Relaxed structures from a DFT study of these cases:
- Mg on Al's site in Al3Nb (I4/mmm)
- Mg on Nb's site in Al3Nb (I4/mmm)

They can include metastable forms and reference structures, such as a clean host or a free molecule. Learned potentials proposed many of the starting structures, and made any amorphous part.

A periodic cell (Al191MgNb64), relaxed in r2SCAN:
256
Lattice="0 0 -17.1583 0 -15.3384 8.5792 -15.3384 0 8.5792" pbc="T T T"
Al -1.917 -0.012 -15.021
Al 0.001 -7.669 -12.867
Al 0.001 -3.835 -12.871
Nb -1.917 -1.92 -12.867
Al -3.836 -0.001 -12.879
Al 0.001 -0.001 -12.879
Al -1.917 -7.668 -10.723
Al -3.834 -5.751 -10.723
Al 0 -5.751 -10.723
Al -5.752 -3.834 -10.724
Al -1.917 -3.834 -10.724
Al -7.669 -1.917 -10.724
Al -3.834 -1.917 -10.725
Al 0 -1.917 -10.725
Al -9.586 0 -10.723
Al -5.751 0 -10.725
Al -1.917 0 -10.727
Al -1.917 -9.595 -8.579
Nb -3.835 -7.663 -8.579
Nb 0.001 -7.663 -8.579
Al -5.752 -5.751 -8.579
Al -1.917 -5.751 -8.579
Nb -7.669 -3.835 -8.579
Nb -3.835 -3.833 -8.579
Nb 0 -3.833 -8.579
Al -9.585 -1.917 -8.579
Al -5.751 -1.916 -8.579
Al -1.917 -1.916 -8.579
Nb -11.498 -0.001 -8.579
Nb -7.668 0 -8.579
Nb -3.834 0.001 -8.579
Nb -0.001 0.001 -8.579
Al -3.846 -13.421 -6.442
Al -5.757 -11.499 -6.436
Al -1.917 -11.492 -6.442
Al -7.673 -9.585 -6.433
Al -3.84 -9.581 -6.436
Al -9.587 -7.668 -6.434
Al -5.754 -7.666 -6.433
Al -1.917 -7.668 -6.436
Al -11.503 -5.753 -6.434
Al -7.67 -5.751 -6.434
Al -3.834 -5.751 -6.435
Al 0 -5.751 -6.435
Al -13.419 -3.838 -6.433
Al -9.586 -3.835 -6.434
Al -5.752 -3.834 -6.434
Al -1.917 -3.834 -6.434
Al -15.333 -1.923 -6.436
Al -11.5 -1.919 -6.433
Al -7.669 -1.917 -6.434
Al -3.834 -1.917 -6.433
Al 0 -1.917 -6.433
Al -13.416 -0.005 -6.436
Al -9.586 0 -6.435
Al -5.751 0 -6.433
Al -1.917 0 -6.431
Nb -5.754 -13.421 -4.288
Nb -1.917 -13.421 -4.298
Al -11.503 -11.503 -4.287
Al -7.67 -11.503 -4.292
Al -3.836 -11.503 -4.299
Al 0.001 -11.503 -4.299
Nb -9.586 -9.585 -4.29
Nb -5.755 -9.584 -4.287
Nb -1.917 -9.584 -4.288
Al -11.503 -7.668 -4.29
Al -7.67 -7.668 -4.289
Al -3.835 -7.669 -4.292
Al 0.001 -7.669 -4.292
Nb -13.42 -5.752 -4.29
Nb -9.586 -5.752 -4.29
Nb -5.753 -5.752 -4.29
Nb -1.917 -5.752 -4.29
Al -11.503 -3.835 -4.289
Al -7.67 -3.835 -4.29
Al -3.835 -3.835 -4.287
Al 0.001 -3.835 -4.287
Nb -13.418 -1.92 -4.287
Nb -9.586 -1.918 -4.29
Nb -5.755 -1.92 -4.292
Nb -1.917 -1.92 -4.291
Al -11.503 -0.001 -4.292
Al -7.67 -0.001 -4.287
Al -3.836 -0.001 -4.28
Al 0.001 -0.001 -4.28
Al -11.503 -13.421 -2.144
Al -7.668 -13.421 -2.145
Al -3.834 -13.421 -2.148
Al 0 -13.421 -2.148
Al -13.416 -11.499 -2.143
Al -9.586 -11.504 -2.144
Al -5.751 -11.504 -2.146
Al -1.917 -11.504 -2.148
Al -15.333 -9.581 -2.143
Al -11.5 -9.585 -2.146
Al -7.669 -9.587 -2.145
Al -3.834 -9.587 -2.146
Al 0 -9.587 -2.146
Al -13.419 -7.666 -2.146
Al -9.586 -7.668 -2.145
Al -5.752 -7.67 -2.145
Al -1.917 -7.67 -2.145
Al -11.503 -5.751 -2.145
Al -7.67 -5.753 -2.145
Al -3.834 -5.753 -2.144
Al 0 -5.753 -2.144
Al -13.421 -3.834 -2.145
Al -9.587 -3.835 -2.145
Al -5.754 -3.838 -2.146
Al -1.917 -3.835 -2.144
Al -11.504 -1.917 -2.145
Al -7.673 -1.919 -2.146
Al -3.84 -1.923 -2.143
Al -13.422 0 -2.146
Al -9.587 0 -2.144
Al -5.757 -0.005 -2.143
Al -1.917 -0.012 -2.137
Al -13.43 -13.421 0
Al -9.585 -13.421 0
Al -5.751 -13.421 0
Al -1.917 -13.421 0
Nb -15.294 -11.46 0
Nb -11.498 -11.503 0
Nb -7.668 -11.504 0
Nb -3.834 -11.505 0
Nb -0.001 -11.505 0
Al -13.411 -9.576 0
Al -9.585 -9.586 0
Al -5.751 -9.587 0
Al -1.917 -9.587 0
Nb -11.5 -7.665 0
Nb -7.669 -7.669 0
Nb -3.835 -7.671 0
Nb 0 -7.671 0
Al -13.421 -5.751 0
Al -9.586 -5.752 0
Al -5.752 -5.753 0
Al -1.917 -5.753 0
Nb -11.504 -3.835 0
Nb -7.673 -3.838 0
Nb -3.835 -3.841 0
Nb 0.001 -3.841 0
Al -13.422 -1.916 0
Al -9.588 -1.917 0
Al -5.762 -1.927 0
Al -1.917 -1.909 0
Nb -11.505 0 0
Nb -7.675 -0.001 0
Nb -3.879 -0.044 0
Al -15.327 -13.421 2.137
Al -11.503 -13.421 2.144
Al -7.668 -13.421 2.145
Al -3.834 -13.421 2.148
Al 0 -13.421 2.148
Al -13.416 -11.499 2.143
Al -9.586 -11.504 2.144
Al -5.751 -11.504 2.146
Al -1.917 -11.504 2.148
Al -15.333 -9.581 2.143
Al -11.5 -9.585 2.146
Al -7.669 -9.587 2.145
Al -3.834 -9.587 2.146
Al 0 -9.587 2.146
Al -13.419 -7.666 2.146
Al -9.586 -7.668 2.145
Al -5.752 -7.67 2.145
Al -1.917 -7.67 2.145
Al -11.503 -5.751 2.145
Al -7.67 -5.753 2.145
Al -3.834 -5.753 2.144
Al 0 -5.753 2.144
Al -13.421 -3.834 2.145
Al -9.587 -3.835 2.145
Al -5.754 -3.838 2.146
Al -1.917 -3.835 2.144
Al -11.504 -1.917 2.145
Al -7.673 -1.919 2.146
Al -3.84 -1.923 2.143
Al -13.422 0 2.146
Al -9.587 0 2.144
Al -5.757 -0.005 2.143
Nb -13.419 -13.421 4.291
Nb -9.586 -13.421 4.29
Nb -5.754 -13.421 4.288
Nb -1.917 -13.421 4.298
Al -11.503 -11.503 4.287
Al -7.67 -11.503 4.292
Al -3.836 -11.503 4.299
Al 0.001 -11.503 4.299
Nb -13.418 -9.584 4.292
Nb -9.586 -9.585 4.29
Nb -5.755 -9.584 4.287
Nb -1.917 -9.584 4.288
Al -11.503 -7.668 4.29
Al -7.67 -7.668 4.289
Al -3.835 -7.669 4.292
Nb -13.42 -5.752 4.29
Nb -9.586 -5.752 4.29
Nb -5.753 -5.752 4.29
Nb -1.917 -5.752 4.29
Al -11.503 -3.835 4.289
Al -7.67 -3.835 4.29
Al -3.835 -3.835 4.287
Nb -13.418 -1.92 4.287
Nb -9.586 -1.918 4.29
Nb -5.755 -1.92 4.292
Al -11.503 -0.001 4.292
Al -7.67 -0.001 4.287
Al -11.505 -13.421 6.434
Al -7.67 -13.421 6.436
Al -3.846 -13.421 6.442
Al -13.422 -11.504 6.433
Al -9.587 -11.504 6.435
Al -5.757 -11.499 6.436
Al -1.917 -11.492 6.442
Al -11.504 -9.587 6.434
Al -7.673 -9.585 6.433
Al -3.84 -9.581 6.436
Al -13.421 -7.67 6.434
Al -9.587 -7.668 6.434
Al -5.754 -7.666 6.433
Al -11.503 -5.753 6.434
Al -7.67 -5.751 6.434
Al -13.419 -3.838 6.433
Al -9.586 -3.835 6.434
Al -15.333 -1.923 6.436
Al -11.5 -1.919 6.433
Al -13.416 -0.005 6.436
Al -13.422 -13.421 8.579
Al -9.588 -13.421 8.579
Al -5.743 -13.421 8.579
Mg -1.917 -13.421 8.579
Nb -11.505 -11.504 8.579
Nb -7.675 -11.503 8.579
Nb -3.879 -11.46 8.579
Al -13.422 -9.587 8.579
Al -9.588 -9.586 8.579
Al -5.762 -9.576 8.579
Nb -11.504 -7.669 8.579
Nb -7.673 -7.665 8.579
Al -13.421 -5.753 8.579
Al -9.586 -5.752 8.579
Nb -11.5 -3.838 8.579
Al -13.411 -1.927 8.579
Nb -15.294 -0.044 8.579
Al -11.505 -13.421 10.724
Al -7.67 -13.421 10.723
Al -13.422 -11.504 10.725
Al -9.587 -11.504 10.723
Al -11.504 -9.587 10.724
Al -13.421 -7.67 10.724
Nb -13.419 -13.421 12.867
Nb -9.586 -13.421 12.869
Nb -13.418 -9.584 12.866
Al -15.327 -13.421 15.021

A periodic cell (Al191MgNb64), relaxed in r2SCAN:
256
Lattice="0 0 -17.1583 0 -15.3384 8.5792 -15.3384 0 8.5792" pbc="T T T"
Nb 0 -0.032 -17.122
Al 0 -1.917 -15.013
Al -1.917 -0.001 -15.01
Al 0 -7.671 -12.866
Al 0 -3.835 -12.87
Nb -1.919 -1.92 -12.865
Al -3.835 0 -12.869
Al 0 0 -12.87
Al 0 -9.601 -10.722
Al -1.915 -7.671 -10.724
Al -3.834 -5.753 -10.724
Al 0 -5.752 -10.724
Al -5.752 -3.835 -10.724
Al -1.917 -3.834 -10.725
Al -7.67 -1.917 -10.724
Al -3.835 -1.918 -10.724
Al 0 -1.917 -10.724
Al -5.752 0 -10.723
Al -1.918 0 -10.724
Al -1.907 -13.421 -8.581
Nb -3.839 -11.501 -8.574
Al -1.922 -9.58 -8.575
Nb -3.837 -7.666 -8.579
Nb 0 -7.665 -8.579
Al -5.753 -5.751 -8.579
Al -1.918 -5.751 -8.58
Nb -7.669 -3.835 -8.579
Nb -3.836 -3.835 -8.58
Nb 0 -3.835 -8.581
Al -13.416 -1.924 -8.575
Al -9.586 -1.918 -8.578
Al -5.753 -1.918 -8.58
Al -1.918 -1.917 -8.578
Nb -11.499 -0.002 -8.574
Nb -7.67 0 -8.579
Nb -3.838 -0.002 -8.583
Nb 0 -0.002 -8.584
Nb 0 -11.471 -8.543
Al -3.834 -13.421 -6.432
Al 0 -13.421 -6.433
Al -5.751 -11.504 -6.434
Al -1.917 -11.503 -6.431
Al -7.669 -9.586 -6.434
Al -3.835 -9.585 -6.432
Al 0 -9.586 -6.433
Al -9.586 -7.669 -6.435
Al -5.752 -7.669 -6.434
Al -1.917 -7.668 -6.433
Al -11.504 -5.752 -6.435
Al -7.669 -5.752 -6.434
Al -3.835 -5.751 -6.435
Al 0 -5.751 -6.435
Al -13.421 -3.836 -6.433
Al -9.586 -3.835 -6.434
Al -5.752 -3.835 -6.435
Al -1.917 -3.834 -6.435
Al -11.503 -1.918 -6.432
Al -7.67 -1.917 -6.434
Al -3.836 -1.918 -6.437
Al 0 -1.916 -6.437
Al -13.422 -0.001 -6.431
Al -9.587 0 -6.434
Al -5.754 0 -6.436
Al -1.918 0.001 -6.438
Nb -9.582 -13.421 -4.29
Nb -5.753 -13.421 -4.288
Nb -1.92 -13.421 -4.284
Al -11.497 -11.499 -4.294
Al -7.669 -11.503 -4.289
Al -3.835 -11.503 -4.29
Al 0 -11.504 -4.29
Nb -9.584 -9.584 -4.29
Nb -5.753 -9.585 -4.289
Nb -1.919 -9.583 -4.286
Al -11.503 -7.669 -4.29
Al -7.669 -7.668 -4.29
Al -3.835 -7.668 -4.289
Al 0 -7.669 -4.291
Nb -13.421 -5.752 -4.29
Nb -9.586 -5.752 -4.29
Nb -5.753 -5.752 -4.29
Nb -1.918 -5.751 -4.29
Al -11.503 -3.836 -4.289
Al -7.67 -3.835 -4.29
Al -3.835 -3.835 -4.29
Al 0 -3.833 -4.287
Nb -13.419 -1.92 -4.286
Nb -9.586 -1.919 -4.289
Nb -5.755 -1.92 -4.29
Nb -1.92 -1.922 -4.295
Al -11.504 0 -4.29
Al -7.67 0 -4.289
Al -3.841 -0.005 -4.294
Al -9.588 -15.336 -2.144
Al -11.518 -13.421 -2.146
Al -7.669 -13.421 -2.145
Al -3.835 -13.421 -2.145
Al 0 -13.421 -2.145
Al -13.406 -11.489 -2.145
Al -9.588 -11.506 -2.144
Al -5.752 -11.504 -2.144
Al -1.918 -11.503 -2.145
Al -11.501 -9.584 -2.145
Al -7.67 -9.587 -2.145
Al -3.835 -9.586 -2.145
Al 0 -9.586 -2.145
Al -13.424 -7.671 -2.145
Al -9.585 -7.668 -2.145
Al -5.752 -7.669 -2.145
Al -1.917 -7.669 -2.145
Al -11.504 -5.753 -2.145
Al -7.669 -5.752 -2.145
Al -3.834 -5.751 -2.145
Al 0 -5.752 -2.145
Al -13.421 -3.834 -2.145
Al -9.586 -3.835 -2.145
Al -5.753 -3.836 -2.145
Al -1.915 -3.833 -2.145
Al -11.504 -1.918 -2.145
Al -7.668 -1.917 -2.145
Al -3.837 -1.92 -2.145
Al 0 -1.903 -2.143
Al -13.421 0 -2.145
Al -9.587 0 -2.144
Al -1.932 -0.015 -2.145
Al -13.431 -13.421 -0.001
Al -9.588 -13.421 -0.003
Al -5.752 -13.421 0.001
Al -1.917 -13.421 0.001
Nb -11.499 -11.501 0.005
Nb -7.67 -11.503 0
Nb -3.838 -11.502 -0.003
Nb 0 -11.502 -0.005
Al -13.416 -9.58 0.005
Al -9.586 -9.586 0.001
Al -5.753 -9.586 -0.001
Al -1.918 -9.586 0.001
Nb -11.501 -7.666 0
Nb -7.669 -7.668 0
Nb -3.836 -7.668 -0.001
Nb 0 -7.668 -0.001
Al -13.421 -5.751 -0.001
Al -9.586 -5.751 0
Al -5.753 -5.752 0
Al -1.918 -5.753 -0.001
Nb -11.502 -3.835 -0.001
Nb -7.669 -3.835 0
Nb -3.837 -3.838 0
Nb 0 -3.839 0
Al -13.421 -1.917 0.001
Al -9.585 -1.918 -0.001
Al -5.752 -1.918 0.001
Al -1.922 -1.924 0.005
Nb -11.501 -0.002 -0.003
Nb -7.669 0 0
Nb -3.839 -0.002 0.005
Al -11.505 -13.421 2.147
Al -7.67 -13.421 2.145
Al -3.835 -13.421 2.144
Al 0 -13.421 2.143
Al -13.422 -11.503 2.148
Al -9.587 -11.504 2.145
Al -5.754 -11.504 2.143
Al -1.918 -11.505 2.141
Al -11.503 -9.585 2.147
Al -7.67 -9.586 2.145
Al -3.836 -9.586 2.142
Al 0 -9.588 2.143
Al -13.421 -7.668 2.147
Al -9.586 -7.669 2.145
Al -5.752 -7.669 2.144
Al -1.917 -7.67 2.144
Al -11.504 -5.751 2.145
Al -7.669 -5.752 2.145
Al -3.835 -5.752 2.145
Al 0 -5.753 2.144
Al -13.421 -3.834 2.144
Al -9.586 -3.835 2.144
Al -5.752 -3.835 2.145
Al -1.917 -3.836 2.147
Al -11.503 -1.918 2.142
Al -7.669 -1.917 2.145
Al -3.835 -1.918 2.147
Al -13.42 0.001 2.141
Al -9.585 0 2.143
Al -5.751 0 2.145
Al 0 -15.328 4.291
Nb -13.419 -13.421 4.295
Nb -9.586 -13.421 4.291
Nb -5.756 -13.421 4.29
Nb -1.95 -13.421 4.254
Al -11.504 -11.503 4.289
Al -7.67 -11.503 4.29
Al -3.841 -11.499 4.285
Al 0 -11.514 4.291
Nb -13.419 -9.583 4.293
Nb -9.586 -9.585 4.29
Nb -5.755 -9.584 4.289
Nb -1.92 -9.582 4.284
Al -11.503 -7.668 4.29
Al -7.67 -7.668 4.29
Al -3.835 -7.669 4.289
Nb -13.421 -5.751 4.289
Nb -9.586 -5.752 4.29
Nb -5.753 -5.752 4.29
Nb -1.918 -5.752 4.289
Al -11.503 -3.835 4.289
Al -7.669 -3.835 4.29
Al -3.835 -3.836 4.29
Nb -13.419 -1.922 4.284
Nb -9.584 -1.92 4.289
Nb -5.753 -1.919 4.29
Al -11.497 -0.005 4.285
Al -7.669 0 4.29
Al -5.75 -15.336 6.435
Al -11.504 -13.421 6.434
Al -7.669 -13.421 6.434
Al -3.82 -13.421 6.433
Mg 0 -13.421 6.434
Al -13.421 -11.503 6.434
Al -9.587 -11.504 6.435
Al -5.75 -11.506 6.435
Al -1.932 -11.489 6.434
Al -11.504 -9.586 6.434
Al -7.668 -9.587 6.434
Al -3.837 -9.584 6.434
Al -13.421 -7.669 6.434
Al -9.586 -7.669 6.434
Al -5.753 -7.668 6.434
Al -11.504 -5.751 6.434
Al -7.669 -5.752 6.434
Al -13.424 -3.833 6.434
Al -9.585 -3.836 6.434
Al -11.501 -1.92 6.434
Al -13.406 -0.015 6.434
Al -13.421 -13.421 8.58
Al -9.586 -13.421 8.58
Al -5.751 -13.421 8.576
Nb -11.501 -11.502 8.576
Nb -7.669 -11.503 8.579
Al -13.421 -9.586 8.58
Al -9.585 -9.586 8.578
Al -5.752 -9.586 8.58
Nb -11.502 -7.668 8.579
Nb -7.669 -7.668 8.579
Al -13.421 -5.753 8.579
Al -9.586 -5.752 8.579
Nb -11.501 -3.838 8.58
Al -11.504 -13.421 10.723
Al -7.668 -13.421 10.725
Al -13.42 -11.505 10.72
Al -9.585 -11.504 10.722
Al -11.503 -9.586 10.722
Al -13.421 -7.67 10.723
Nb -13.389 -13.421 12.833
Nb -13.419 -9.582 12.864

A periodic cell (Al192MgNb63), relaxed in r2SCAN:
256
Lattice="0 0 -17.1583 0 -15.3384 8.5792 -15.3384 0 8.5792" pbc="T T T"
Al 0 -1.957 -14.988
Al -1.957 0 -14.988
Al 0 -3.843 -12.863
Nb -1.914 -1.914 -12.881
Al -3.843 0 -12.863
Al 0 0 -12.905
Al 0 -9.589 -10.731
Al -1.919 -7.671 -10.725
Al -3.836 -5.753 -10.723
Al 0 -5.756 -10.723
Al -5.753 -3.836 -10.723
Al -1.918 -3.838 -10.722
Al -7.671 -1.919 -10.725
Al -3.838 -1.918 -10.722
Al 0 -1.915 -10.723
Al -9.589 0 -10.731
Al -5.756 0 -10.723
Al -1.915 0 -10.723
Nb 0 -11.513 -8.579
Al -1.925 -9.58 -8.579
Nb -3.836 -7.667 -8.579
Nb 0 -7.681 -8.579
Al -5.751 -5.751 -8.579
Al -1.918 -5.754 -8.579
Nb -7.667 -3.836 -8.579
Nb -3.833 -3.833 -8.579
Nb 0 -3.834 -8.579
Al -9.58 -1.925 -8.579
Al -5.754 -1.918 -8.579
Al -1.917 -1.917 -8.579
Nb -11.513 0 -8.579
Nb -7.681 0 -8.579
Nb -3.834 0 -8.579
Nb 0 0 -8.579
Al -3.848 -13.407 -6.436
Al 0 -13.381 -6.409
Al -5.759 -11.497 -6.432
Al -1.932 -11.49 -6.436
Al -7.671 -9.584 -6.434
Al -3.841 -9.579 -6.432
Al 0 -9.589 -6.427
Al -9.584 -7.671 -6.434
Al -5.754 -7.667 -6.434
Al -1.919 -7.671 -6.434
Al -11.497 -5.759 -6.432
Al -7.667 -5.754 -6.434
Al -3.836 -5.753 -6.435
Al 0 -5.756 -6.435
Al -13.407 -3.848 -6.436
Al -9.579 -3.841 -6.432
Al -5.753 -3.836 -6.435
Al -1.918 -3.838 -6.437
Al -11.49 -1.932 -6.436
Al -7.671 -1.919 -6.434
Al -3.838 -1.918 -6.437
Al 0 -1.915 -6.435
Al -13.381 0 -6.409
Al -9.589 0 -6.427
Al -5.756 0 -6.435
Al -1.915 0 -6.435
Nb -5.754 -13.419 -4.287
Nb -1.914 -13.424 -4.301
Al -7.669 -11.501 -4.29
Al -3.836 -11.503 -4.287
Al 0 -11.495 -4.284
Nb -9.586 -9.586 -4.291
Nb -5.752 -9.586 -4.288
Nb -1.919 -9.585 -4.287
Al -11.501 -7.669 -4.29
Al -7.669 -7.669 -4.29
Al -3.837 -7.669 -4.29
Al 0 -7.669 -4.29
Nb -13.419 -5.754 -4.287
Nb -9.586 -5.752 -4.288
Nb -5.752 -5.752 -4.291
Nb -1.919 -5.754 -4.292
Al -11.503 -3.836 -4.287
Al -7.669 -3.837 -4.29
Al -3.836 -3.836 -4.292
Al 0 -3.843 -4.296
Nb -13.424 -1.914 -4.301
Nb -9.585 -1.919 -4.287
Nb -5.754 -1.919 -4.292
Nb -1.914 -1.914 -4.278
Al -11.495 0 -4.284
Al -7.669 0 -4.29
Al -3.843 0 -4.296
Al 0 0 -4.254
Al 0 -5.749 -2.152
Al 0 -1.957 -2.17
Al -5.749 0 -2.152
Al -1.957 0 -2.17
Al -11.49 -13.407 -2.144
Al -7.671 -13.419 -2.145
Al -3.838 -13.421 -2.143
Al 0 -13.423 -2.144
Al -13.407 -11.49 -2.144
Al -9.579 -11.497 -2.147
Al -5.753 -11.503 -2.144
Al -1.918 -11.5 -2.143
Al -11.497 -9.579 -2.147
Al -7.667 -9.584 -2.145
Al -3.836 -9.585 -2.144
Al 0 -9.583 -2.144
Al -13.419 -7.671 -2.145
Al -9.584 -7.667 -2.145
Al -5.754 -7.671 -2.145
Al -1.919 -7.668 -2.145
Al -11.503 -5.753 -2.144
Al -7.671 -5.754 -2.145
Al -3.841 -5.759 -2.147
Al -13.421 -3.838 -2.143
Al -9.585 -3.836 -2.144
Al -5.759 -3.841 -2.147
Al -1.932 -3.848 -2.144
Al -11.5 -1.918 -2.143
Al -7.668 -1.919 -2.145
Al -3.848 -1.932 -2.144
Al -13.423 0 -2.144
Al -9.583 0 -2.144
Al -13.384 -13.384 0
Al -9.58 -13.414 0
Al -5.754 -13.421 0
Al -1.917 -13.421 0
Nb -11.488 -11.488 0
Nb -7.667 -11.503 0
Nb -3.833 -11.506 0
Nb 0 -11.504 0
Al -13.414 -9.58 0
Al -9.58 -9.58 0
Al -5.751 -9.587 0
Al -1.918 -9.584 0
Nb -11.503 -7.667 0
Nb -7.669 -7.669 0
Nb -3.836 -7.671 0
Nb 0 -7.658 0
Al -13.421 -5.754 0
Al -9.587 -5.751 0
Al -5.759 -5.759 0
Al -1.925 -5.758 0
Nb -11.506 -3.833 0
Nb -7.671 -3.836 0
Nb -3.85 -3.85 0
Nb 0 -3.826 0
Al -1.954 -1.954 0
Al -13.421 -1.917 0
Al -9.584 -1.918 0
Al -5.758 -1.925 0
Nb -11.504 0 0
Nb -7.658 0 0
Nb -3.826 0 0
Mg 0 0 0
Al -11.49 -13.407 2.144
Al -7.671 -13.419 2.145
Al -3.838 -13.421 2.143
Al 0 -13.423 2.144
Al -13.407 -11.49 2.144
Al -9.579 -11.497 2.147
Al -5.753 -11.503 2.144
Al -1.918 -11.5 2.143
Al -11.497 -9.579 2.147
Al -7.667 -9.584 2.145
Al -3.836 -9.585 2.144
Al 0 -9.583 2.144
Al -13.419 -7.671 2.145
Al -9.584 -7.667 2.145
Al -5.754 -7.671 2.145
Al -1.919 -7.668 2.145
Al -11.503 -5.753 2.144
Al -7.671 -5.754 2.145
Al -3.841 -5.759 2.147
Al -13.421 -3.838 2.143
Al -9.585 -3.836 2.144
Al -5.759 -3.841 2.147
Al -1.932 -3.848 2.144
Al -11.5 -1.918 2.143
Al -7.668 -1.919 2.145
Al -3.848 -1.932 2.144
Al -13.423 0 2.144
Al -9.583 0 2.144
Al 0 -5.749 2.152
Al -5.749 0 2.152
Nb -13.424 -13.424 4.278
Nb -9.585 -13.419 4.292
Nb -5.754 -13.419 4.287
Nb -1.914 -13.424 4.301
Al -11.503 -11.503 4.292
Al -7.669 -11.501 4.29
Al -3.836 -11.503 4.287
Al 0 -11.495 4.284
Nb -13.419 -9.585 4.292
Nb -9.586 -9.586 4.291
Nb -5.752 -9.586 4.288
Nb -1.919 -9.585 4.287
Al -11.501 -7.669 4.29
Al -7.669 -7.669 4.29
Al -3.837 -7.669 4.29
Al 0 -7.669 4.29
Nb -13.419 -5.754 4.287
Nb -9.586 -5.752 4.288
Nb -5.752 -5.752 4.291
Nb -1.919 -5.754 4.292
Al -11.503 -3.836 4.287
Al -7.669 -3.837 4.29
Al -3.836 -3.836 4.292
Nb -13.424 -1.914 4.301
Nb -9.585 -1.919 4.287
Nb -5.754 -1.919 4.292
Al -11.495 0 4.284
Al -7.669 0 4.29
Al -11.5 -13.421 6.437
Al -7.668 -13.419 6.434
Al -3.848 -13.407 6.436
Al 0 -13.381 6.409
Al -13.421 -11.5 6.437
Al -9.585 -11.503 6.435
Al -5.759 -11.497 6.432
Al -1.932 -11.49 6.436
Al -11.503 -9.585 6.435
Al -7.671 -9.584 6.434
Al -3.841 -9.579 6.432
Al -13.419 -7.668 6.434
Al -9.584 -7.671 6.434
Al -5.754 -7.667 6.434
Al -11.497 -5.759 6.432
Al -7.667 -5.754 6.434
Al -13.407 -3.848 6.436
Al -9.579 -3.841 6.432
Al -11.49 -1.932 6.436
Al -13.381 0 6.409
Al -13.421 -13.421 8.579
Al -9.584 -13.421 8.579
Al -5.758 -13.414 8.579
Al -1.954 -13.384 8.579
Nb -11.506 -11.506 8.579
Nb -7.671 -11.503 8.579
Nb -3.85 -11.488 8.579
Al -13.421 -9.584 8.579
Al -9.587 -9.587 8.579
Al -5.759 -9.58 8.579
Nb -11.503 -7.671 8.579
Nb -7.669 -7.669 8.579
Al -13.414 -5.758 8.579
Al -9.58 -5.759 8.579
Nb -11.488 -3.85 8.579
Al -13.384 -1.954 8.579
Al -11.5 -13.421 10.722
Al -7.668 -13.419 10.725
Al -13.421 -11.5 10.722
Al -9.585 -11.503 10.723
Al -11.503 -9.585 10.723
Al -13.419 -7.668 10.725
Nb -13.424 -13.424 12.881
Nb -9.585 -13.419 12.866
Al -11.503 -11.503 12.867
Nb -13.419 -9.585 12.866
